Relaxed point defects in Ge3Te2S (P3m1)

Each is one defect in a periodic cell, named by the atoms that it adds and removes. Nearby atoms may have rearranged, and its site needn't be the most stable one. Unless it was free, the lattice is the bulk crystal's, which may come from another functional.

One interstitial Ge atom (Ge28S9Te18, charge +4), loosely relaxed in r2SCAN+rVV10:
55
Lattice="-12.1371 0 0 -6.0686 -10.5111 0 -6.0686 3.5037 10.4767" pbc="T T T"
Ge -8.048 -6.986 0.009
Ge -4.093 -7.002 0.03
Ge -6.061 -3.559 0.017
Te -16.18 -9.375 1.423
Te -12.132 -9.389 1.411
Te -10.116 -5.859 1.441
Te -8.105 -2.355 1.422
Te -4.054 -2.385 1.361
Te -8.101 -9.358 1.468
Te -14.132 -5.91 1.458
Te -12.134 -2.348 1.452
Te -6.059 -5.914 1.571
Ge -13.94 -7.935 3.638
Ge -16.063 -4.49 3.595
Ge -12.132 -4.456 3.591
Ge -5.971 -1.367 3.645
Ge -14.373 -1.195 3.6
Ge -10.222 -8.1 3.655
Ge -8.234 -4.619 3.683
Ge -9.705 -1.318 3.696
Ge -18.116 -7.26 4.395
Ge -10.955 0.9 4.466
S -12.112 -6.872 4.701
S -15.703 -6.652 4.725
S -6.049 -3.595 4.74
S -14.171 -3.448 4.693
S -8.503 -6.85 4.803
S -10.122 -3.514 4.813
S -7.845 -0.318 4.759
S -4.164 -0.152 4.765
S -12.701 -0.431 5.125
Ge -7.969 -2.329 6.611
Ge -16.203 -2.353 6.71
Ge -5.992 1.1 6.697
Ge -18.183 -5.845 6.785
Ge -14.101 -5.823 6.774
Ge -10.12 -5.807 6.771
Ge -12.188 -2.406 6.774
Ge -14.23 1.067 6.781
Ge -10.159 1.136 6.961
Te -10.078 -1.271 8.135
Te -8.063 2.269 8.137
Te -20.196 -4.734 8.179
Te -16.176 -4.732 8.205
Te -18.202 -1.21 8.207
Te -16.277 2.307 8.247
Te -14.219 -1.265 8.278
Te -12.209 2.249 8.26
Te -12.143 -4.757 8.427
Ge -20.205 -6.978 10.435
Ge -16.154 -6.977 10.421
Ge -12.124 -6.917 10.417
Ge -18.174 -3.526 10.432
Ge -16.196 -0.002 10.42
Ge -20.16 -0.03 10.466

One interstitial Ge atom (Ge28S9Te18, charge +2), relaxed in r2SCAN+rVV10:
55
Lattice="-12.1371 0 0 -6.0686 -10.5111 0 -6.0686 3.5037 10.4767" pbc="T T T"
Ge -10.058 -10.398 0.007
Ge -12.121 -7.042 0.04
Ge -14.092 -3.46 0.008
Ge -8.099 -7.013 0.052
Te -16.144 -9.365 1.312
Te -4.054 -2.357 1.343
Te -6.062 -5.797 1.436
Te -8.083 -2.332 1.369
Te -12.144 -9.378 1.49
Te -8.04 -9.341 1.538
Te -14.146 -5.894 1.506
Te -10.137 -5.879 1.519
Te -12.125 -2.302 1.497
Ge -16.175 -4.528 3.6
Ge -12.129 -4.487 3.645
Ge -10.147 -7.978 3.709
Ge -14.099 -7.83 3.692
Ge -18.196 -7.652 3.661
Ge -8.046 -4.624 3.656
Ge -9.659 -1.443 3.673
Ge -14.374 -1.271 3.665
Ge -5.964 -1.326 3.66
Ge -10.895 0.705 4.463
S -8.134 -6.86 4.748
S -12.145 -6.844 4.715
S -16.141 -6.693 4.697
S -10.026 -3.562 4.805
S -6.04 -3.595 4.784
S -14.226 -3.545 4.751
S -7.859 -0.404 4.821
S -4.151 -0.22 4.825
S -12.715 -0.45 5.201
Ge -12.165 -2.4 6.743
Ge -8.002 -2.301 6.669
Ge -6.018 1.119 6.697
Ge -18.196 -5.773 6.814
Ge -14.147 -5.785 6.807
Ge -16.183 -2.324 6.767
Ge -14.221 1.097 6.752
Ge -10.1 -5.852 6.856
Ge -10.175 1.161 6.898
Te -10.089 -1.208 8.142
Te -18.196 -1.193 8.236
Te -12.183 2.273 8.238
Te -8.103 2.264 8.161
Te -20.237 -4.703 8.298
Te -16.181 -4.698 8.296
Te -14.18 -1.247 8.279
Te -16.27 2.276 8.3
Te -12.122 -4.768 8.374
Ge -20.168 -6.928 10.341
Ge -12.122 0.095 10.346
Ge -12.128 -6.928 10.369
Ge -10.113 -3.49 10.46
Ge -16.223 0.029 10.473

One interstitial Ge atom (Ge28S9Te18, charge +1, atomic moments summing to 0.6 μB), loosely relaxed in r2SCAN+rVV10:
55
Lattice="-12.1371 0 0 -6.0686 -10.5111 0 -6.0686 3.5037 10.4767" pbc="T T T"
Ge -10.038 -10.404 0.039
Ge -12.108 -7.045 0.042
Ge -10.142 -3.473 0.002
Ge -8.088 -7.023 0.058
Te -4.046 -2.358 1.317
Te -8.064 -2.336 1.349
Te -16.135 -9.354 1.361
Te -6.068 -5.776 1.394
Te -12.122 -9.386 1.492
Te -14.14 -5.879 1.479
Te -10.123 -5.886 1.517
Te -12.129 -2.316 1.503
Te -8.04 -9.365 1.609
Ge -18.175 -7.745 3.62
Ge -16.166 -4.532 3.585
Ge -12.124 -4.483 3.649
Ge -5.97 -1.299 3.633
Ge -14.386 -1.246 3.647
Ge -10.119 -7.983 3.715
Ge -14.089 -7.827 3.659
Ge -8.067 -4.634 3.666
Ge -9.687 -1.376 3.66
Ge -10.953 0.669 4.523
S -12.133 -6.851 4.699
S -8.1 -6.886 4.747
S -16.123 -6.732 4.655
S -14.224 -3.559 4.743
S -6.047 -3.591 4.754
S -10.052 -3.546 4.793
S -7.849 -0.36 4.793
S -4.156 -0.186 4.806
S -12.773 -0.462 5.256
Ge -8.005 -2.291 6.641
Ge -6.026 1.14 6.719
Ge -18.2 -5.78 6.761
Ge -14.129 -5.766 6.778
Ge -10.105 -5.849 6.848
Ge -12.177 -2.416 6.755
Ge -16.174 -2.327 6.752
Ge -14.249 1.092 6.783
Ge -10.172 1.177 6.906
Te -18.191 -1.188 8.23
Te -10.093 -1.2 8.152
Te -12.189 2.287 8.244
Te -8.101 2.284 8.186
Te -20.224 -4.699 8.28
Te -16.18 -4.709 8.27
Te -14.185 -1.259 8.334
Te -12.12 -4.78 8.405
Te -16.275 2.289 8.351
Ge -12.143 0.077 10.308
Ge -20.166 -6.945 10.38
Ge -12.13 -6.93 10.444
Ge -10.116 -3.488 10.455
Ge -20.165 0.064 10.454

S in place of one Ge atom (Ge26S10Te18, charge +2), loosely relaxed in r2SCAN+rVV10:
54
Lattice="-12.1371 0 0 -6.0686 -10.5111 0 -6.0686 3.5037 10.4767" pbc="T T T"
Ge -6.073 -3.507 0.01
Ge -10.115 -3.42 0.008
Ge -2.016 -3.392 0
Ge -4.121 -0.099 0.018
S -12.082 0.098 0.667
Te -12.173 -9.438 1.447
Te -10.129 -5.851 1.425
Te -6.071 -5.907 1.428
Te -14.166 -5.845 1.391
Te -8.089 -2.398 1.511
Te -4.065 -2.397 1.518
Te -16.007 -9.409 1.567
Te -8.313 -9.395 1.584
Te -12.135 -2.374 1.678
Ge -18.185 -8.113 3.652
Ge -14.229 -8.05 3.668
Ge -9.988 -8.047 3.682
Ge -16.22 -4.697 3.695
Ge -8.057 -4.68 3.693
Ge -12.14 -4.594 3.711
Ge -6.055 -0.949 3.726
Ge -14.145 -1.019 3.764
Ge -10.113 -1.028 3.781
S -12.185 -6.995 4.581
S -7.996 -7.025 4.746
S -12.134 0.058 4.742
S -4.063 0.134 4.747
S -16.263 -7.038 4.758
S -14.169 -3.719 4.816
S -10.144 -3.678 4.808
S -6.088 -3.646 4.774
S -8.068 0.141 4.756
Ge -18.19 -5.783 6.66
Ge -14.111 -5.764 6.657
Ge -10.131 -5.775 6.676
Ge -16.169 -2.361 6.726
Ge -8.094 -2.369 6.723
Ge -12.133 -2.388 6.806
Ge -14.205 1.156 6.846
Ge -10.057 1.171 6.84
Ge -6.076 1.155 6.848
Te -20.234 -4.706 8.178
Te -16.152 -4.698 8.175
Te -18.208 -1.245 8.223
Te -12.135 2.334 8.24
Te -12.128 -4.741 8.252
Te -14.185 -1.241 8.296
Te -10.094 -1.24 8.29
Te -16.202 2.326 8.3
Te -8.074 2.328 8.302
Ge -10.101 -3.494 10.428
Ge -18.206 -3.491 10.452
Ge -14.186 -3.507 10.457
Ge -14.122 3.391 10.467

S in place of one Ge atom (Ge26S10Te18, charge +1, atomic moments summing to 0.7 μB), relaxed in r2SCAN+rVV10:
54
Lattice="-12.1371 0 0 -6.0686 -10.5111 0 -6.0686 3.5037 10.4767" pbc="T T T"
Ge -6.073 -3.508 0.02
Ge -8.083 -0.082 0.018
Ge -4.075 -0.079 0.02
Ge -14.119 -3.468 0.069
Ge -10.158 -3.484 0.079
S -18.202 -10.082 0.424
Te -12.152 -9.443 1.443
Te -16.096 -9.332 1.543
Te -8.188 -9.336 1.529
Te -14.153 -5.882 1.455
Te -10.135 -5.892 1.475
Te -6.071 -5.887 1.464
Te -8.099 -2.404 1.518
Te -4.053 -2.401 1.52
Te -12.143 -2.484 1.704
Ge -12.113 -4.47 3.647
Ge -18.205 -8.157 3.711
Ge -14.193 -8.188 3.725
Ge -10.065 -8.189 3.731
Ge -16.195 -4.647 3.712
Ge -8.063 -4.642 3.709
Ge -14.115 -1.083 3.703
Ge -10.143 -1.057 3.703
Ge -6.052 -1.03 3.701
S -12.142 -7.348 4.769
S -16.242 -7.087 4.755
S -8.06 -7.08 4.763
S -6.079 -3.613 4.782
S -14.159 -3.511 4.757
S -10.116 -3.49 4.754
S -12.143 -0.006 4.766
S -8.084 0.014 4.764
S -4.055 0.003 4.761
Ge -18.194 -5.809 6.684
Ge -14.115 -5.781 6.666
Ge -10.14 -5.782 6.677
Ge -12.133 -2.314 6.744
Ge -6.07 1.216 6.727
Ge -16.197 -2.338 6.762
Ge -8.071 -2.349 6.761
Ge -14.206 1.194 6.828
Ge -10.059 1.187 6.824
Te -20.245 -4.721 8.195
Te -16.152 -4.719 8.186
Te -12.138 -4.668 8.178
Te -18.209 -1.245 8.279
Te -14.184 -1.214 8.28
Te -10.094 -1.219 8.28
Te -12.134 2.317 8.267
Te -16.223 2.366 8.265
Te -8.055 2.362 8.262
Ge -18.205 -3.466 10.432
Ge -14.181 -3.454 10.468
Ge -10.093 -3.451 10.458

Te in place of one Ge atom (Ge26S9Te19, charge +2), relaxed in r2SCAN+rVV10:
54
Lattice="-12.1371 0 0 -6.0686 -10.5111 0 -6.0686 3.5037 10.4767" pbc="T T T"
Ge -18.208 -10.48 0.03
Ge -14.197 -10.469 0.05
Ge -10.077 -10.461 0.037
Ge -8.069 -6.966 0.021
Ge -4.063 -6.974 0.02
Ge -14.156 -3.513 0.002
Ge -10.123 -3.507 0.002
Ge -6.075 -3.402 0.038
Te -12.142 -9.35 1.445
Te -16.218 -9.333 1.528
Te -8.076 -9.33 1.524
Te -14.158 -5.865 1.471
Te -10.12 -5.859 1.469
Te -6.07 -5.794 1.483
Te -12.146 -2.388 1.483
Te -8.133 -2.352 1.49
Te -4.021 -2.35 1.477
Ge -14.013 -8.241 3.697
Ge -10.249 -8.232 3.691
Ge -12.133 -4.585 3.664
Ge -16.101 -4.51 3.668
Ge -8.171 -4.534 3.677
Ge -14.157 -1.155 3.733
Ge -10.114 -1.166 3.739
Ge -6.072 -1.188 3.701
Te -18.167 -7.751 4.107
S -12.149 -7.079 4.74
S -14.14 -3.511 4.747
S -6.076 -3.51 4.748
S -15.788 -6.914 4.78
S -8.483 -6.93 4.758
S -10.149 -3.516 4.751
S -8.074 -0.114 4.803
S -4.095 -0.108 4.796
S -12.156 -0.385 4.975
Ge -18.197 -5.836 6.739
Ge -16.189 -2.333 6.707
Ge -8.058 -2.335 6.711
Ge -12.12 -2.24 6.725
Ge -6.054 1.156 6.748
Ge -14.153 -5.868 6.824
Ge -10.091 -5.858 6.812
Ge -14.17 1.15 6.753
Ge -10.086 1.145 6.763
Te -20.201 -4.727 8.248
Te -16.2 -4.724 8.242
Te -18.201 -1.212 8.236
Te -14.17 -1.197 8.225
Te -10.086 -1.2 8.233
Te -12.132 -4.722 8.26
Te -16.183 2.284 8.257
Te -12.138 2.273 8.26
Te -8.08 2.275 8.266
Ge -18.205 -3.463 10.469

Te in place of one Ge atom (Ge26S9Te19, charge +1, atomic moments summing to 0.7 μB), relaxed in r2SCAN+rVV10:
54
Lattice="-12.1371 0 0 -6.0686 -10.5111 0 -6.0686 3.5037 10.4767" pbc="T T T"
Ge -10.062 -10.47 0.043
Ge -6.063 -10.42 0.013
Ge -8.072 -6.979 0.001
Ge -4.068 -6.99 0.009
Ge -14.157 -3.509 0.013
Ge -10.123 -3.504 0.009
Ge -14.215 -10.476 0.054
Te -12.145 -9.367 1.445
Te -6.075 -5.801 1.423
Te -8.057 -9.322 1.539
Te -14.157 -5.876 1.461
Te -10.127 -5.866 1.459
Te -12.144 -2.384 1.489
Te -8.114 -2.36 1.474
Te -4.045 -2.36 1.466
Te -16.23 -9.324 1.557
Ge -12.132 -4.562 3.625
Ge -14.012 -8.225 3.683
Ge -10.239 -8.213 3.676
Ge -8.171 -4.558 3.664
Ge -16.1 -4.53 3.659
Ge -14.144 -1.175 3.723
Ge -10.128 -1.18 3.724
Ge -6.071 -1.196 3.697
Te -18.148 -7.678 4.299
S -12.144 -7.078 4.727
S -14.146 -3.516 4.735
S -10.139 -3.52 4.733
S -6.083 -3.528 4.741
S -15.737 -6.86 4.783
S -8.518 -6.885 4.758
S -8.085 -0.121 4.786
S -4.09 -0.114 4.779
S -12.153 -0.457 4.988
Ge -16.191 -2.329 6.709
Ge -12.125 -2.28 6.719
Ge -8.064 -2.33 6.706
Ge -14.145 1.165 6.75
Ge -6.056 1.154 6.733
Ge -18.199 -5.847 6.762
Ge -14.111 -5.849 6.833
Ge -10.137 -5.841 6.807
Ge -10.109 1.16 6.764
Te -20.228 -4.719 8.235
Te -16.18 -4.72 8.239
Te -18.203 -1.208 8.227
Te -14.169 -1.191 8.227
Te -10.093 -1.195 8.231
Te -16.182 2.283 8.243
Te -12.137 2.305 8.293
Te -8.079 2.274 8.259
Te -12.128 -4.758 8.406
Ge -18.205 -3.481 10.465
Ge -12.147 0.057 10.459

Ge in place of one S atom (Ge28S8Te18, charge -2), relaxed in r2SCAN+rVV10:
54
Lattice="-12.1371 0 0 -6.0686 -10.5111 0 -6.0686 3.5037 10.4767" pbc="T T T"
Ge -10.086 -10.492 0.048
Ge -14.152 -3.463 0.036
Ge -10.112 -3.457 0.026
Ge -6.068 -3.478 -0.001
Ge -8.11 0.013 0.039
Ge -16.19 -7.005 0.066
Ge -12.136 -6.994 0.057
Ge -8.085 -7.01 0.069
Te -16.196 -9.383 1.516
Te -12.137 -9.387 1.514
Te -8.082 -9.381 1.525
Te -14.16 -5.878 1.526
Te -10.125 -5.875 1.522
Te -6.072 -5.847 1.487
Te -8.083 -2.364 1.499
Te -4.055 -2.368 1.504
Te -12.139 -2.341 1.509
Ge -14.164 -8.118 3.731
Ge -10.091 -8.115 3.724
Ge -16.159 -4.614 3.704
Ge -12.131 -4.591 3.722
Ge -8.092 -4.626 3.71
Ge -14.103 -1.09 3.719
Ge -10.146 -1.101 3.725
Ge -6.058 -1.076 3.708
Ge -18.192 -8.201 3.782
S -14.192 -3.552 4.747
S -16.185 -7.052 4.76
S -12.142 -7.059 4.779
S -8.107 -7.045 4.765
S -10.095 -3.562 4.755
S -6.074 -3.556 4.753
S -8.09 -0.066 4.76
S -4.043 -0.051 4.759
Ge -12.13 -0.015 4.945
Ge -12.118 -2.052 6.602
Ge -18.196 -5.839 6.749
Ge -16.164 -2.324 6.723
Ge -8.085 -2.318 6.718
Ge -14.045 1.123 6.706
Ge -10.218 1.119 6.717
Ge -14.118 -5.86 6.802
Ge -10.149 -5.862 6.807
Ge -6.056 1.181 6.765
Te -20.231 -4.71 8.242
Te -16.179 -4.714 8.25
Te -18.202 -1.22 8.244
Te -14.16 -1.182 8.23
Te -10.097 -1.189 8.236
Te -12.143 -4.717 8.297
Te -16.179 2.262 8.28
Te -12.14 2.3 8.275
Te -8.087 2.264 8.262
Ge -12.134 -6.929 10.375

Ge in place of one Te atom (Ge28S9Te17, charge -2), relaxed in r2SCAN+rVV10:
54
Lattice="-12.1371 0 0 -6.0686 -10.5111 0 -6.0686 3.5037 10.4767" pbc="T T T"
Ge -10.117 -10.494 0.038
Ge -8.086 -6.998 0.044
Ge -14.13 -3.446 0.022
Ge -10.11 -3.408 0.005
Ge -6.097 -3.437 0.023
Ge -12.145 -6.999 0.052
Ge -18.016 -10.411 0.22
Ge -14.369 -10.415 0.23
Ge -16.19 -7.204 0.185
Te -12.156 -9.394 1.526
Te -8.095 -9.39 1.522
Te -14.174 -5.867 1.479
Te -10.123 -5.879 1.509
Te -6.074 -5.861 1.473
Te -12.128 -2.364 1.547
Te -4.053 -2.356 1.492
Ge -16.205 -9.353 1.609
Te -8.113 -2.358 1.552
Ge -10.099 -0.642 3.517
Ge -18.034 -8.141 3.574
Ge -14.24 -8.11 3.603
Ge -10.096 -8.068 3.669
Ge -8.097 -4.757 3.729
Ge -12.142 -4.736 3.725
Ge -16.18 -4.634 3.702
Ge -14.138 -1.043 3.718
Ge -6.066 -1.044 3.718
S -12.172 -7.059 4.734
S -8.076 -7.06 4.732
S -16.178 -7.014 4.745
S -4.05 -0.014 4.734
S -12.159 0.123 4.714
S -8.065 0.118 4.718
S -14.209 -3.625 4.781
S -6.056 -3.643 4.781
S -10.132 -3.871 4.886
Ge -10.105 -5.775 6.612
Ge -18.221 -5.84 6.717
Ge -14.128 -5.84 6.74
Ge -16.178 -2.358 6.718
Ge -12.108 -2.38 6.722
Ge -8.114 -2.364 6.71
Ge -14.178 1.198 6.817
Ge -10.107 1.175 6.782
Ge -6.033 1.194 6.826
Te -20.236 -4.706 8.222
Te -16.184 -4.718 8.215
Te -12.118 -4.709 8.245
Te -18.225 -1.238 8.233
Te -14.143 -1.241 8.227
Te -10.118 -1.225 8.231
Te -12.147 2.299 8.287
Te -8.08 2.298 8.292
Te -16.178 2.269 8.384
